Relaxed surfaces of SnCa3Te4 (Pm-3m)

Miller indices refer to the conventional cell with roughly a = 6.3 Å. A slab's termination, or an adsorbate's site, needn't be the most stable one. Unless it was free, the lattice is the bulk crystal's, which may come from another functional.

A (310) slab (18 Ca, 6 Sn and 24 Te atoms), relaxed in r2SCAN+rVV10 with the first 20 atoms held:
48
Lattice="6.346 0 0 0 20.0677 0 0 0 29.0674" pbc="T T F"
Te 0 5.017 12.527
Ca 3.173 5.017 12.527
Te 0 15.051 12.527
Ca 3.173 15.051 12.527
Sn 0 2.007 13.53
Te 3.173 2.007 13.53
Ca 0 12.041 13.53
Te 3.173 12.041 13.53
Te 0 9.03 14.534
Ca 3.173 9.03 14.534
Te 0 19.064 14.534
Ca 3.173 19.064 14.534
Ca 0 6.02 15.537
Te 3.173 6.02 15.537
Sn 0 16.054 15.537
Te 3.173 16.054 15.537
Te 0 3.01 16.54
Ca 3.173 3.01 16.54
Te 0 13.044 16.54
Ca 3.173 13.044 16.54
Te 3.173 19.921 7.574
Sn 0 19.837 7.781
Te 0 16.983 8.499
Ca 3.173 17.041 8.61
Te 3.173 13.992 9.55
Sn 0 13.962 9.755
Ca 3.173 0.785 10.449
Te 0 1.031 10.474
Te 0 11.009 10.527
Ca 3.173 11.04 10.604
Ca 0 18.087 11.446
Te 3.173 8.003 11.543
Te 3.173 18.006 11.609
Sn 0 8.044 11.734
Ca 0 -0.001 17.418
Te 3.173 10.087 17.523
Te 3.173 0.055 17.643
Sn 0 10.044 17.691
Ca 3.173 17.067 18.422
Te 0 6.972 18.576
Ca 3.173 7.222 18.561
Te 0 17.12 18.562
Ca 0 14.125 19.395
Te 3.173 14.127 19.622
Ca 3.173 11.088 20.441
Te 0 11.204 20.599
Ca 0 8.25 21.308
Te 3.173 8.144 21.568

A (210) slab (12 Ca, 4 Sn and 16 Te atoms), relaxed in r2SCAN+rVV10 with the first 16 atoms held:
32
Lattice="6.346 0 0 0 14.19 0 0 0 27.791" pbc="T T F"
Te 0 5.676 11.767
Ca 3.173 5.676 11.767
Ca 0 12.771 11.767
Te 3.173 12.771 11.767
Sn 0 2.838 13.186
Te 3.173 2.838 13.186
Te 0 9.933 13.186
Ca 3.173 9.933 13.186
Te 0 0 14.605
Ca 3.173 0 14.605
Ca 0 7.095 14.605
Te 3.173 7.095 14.605
Te 0 4.257 16.024
Ca 3.173 4.257 16.024
Sn 0 11.352 16.024
Te 3.173 11.352 16.024
Te 3.173 14.075 7.558
Sn 0 14.005 7.829
Te 0 11.277 8.946
Ca 3.173 11.363 8.984
Ca 3.173 1.236 10.268
Te 0 1.435 10.311
Te 3.173 8.474 10.381
Sn 0 8.513 10.566
Ca 0 1.431 17.301
Te 3.173 1.486 17.519
Te 0 8.448 17.454
Ca 3.173 8.675 17.452
Ca 3.173 12.768 18.759
Te 0 12.896 18.838
Ca 0 10.096 19.982
Te 3.173 10.013 20.288
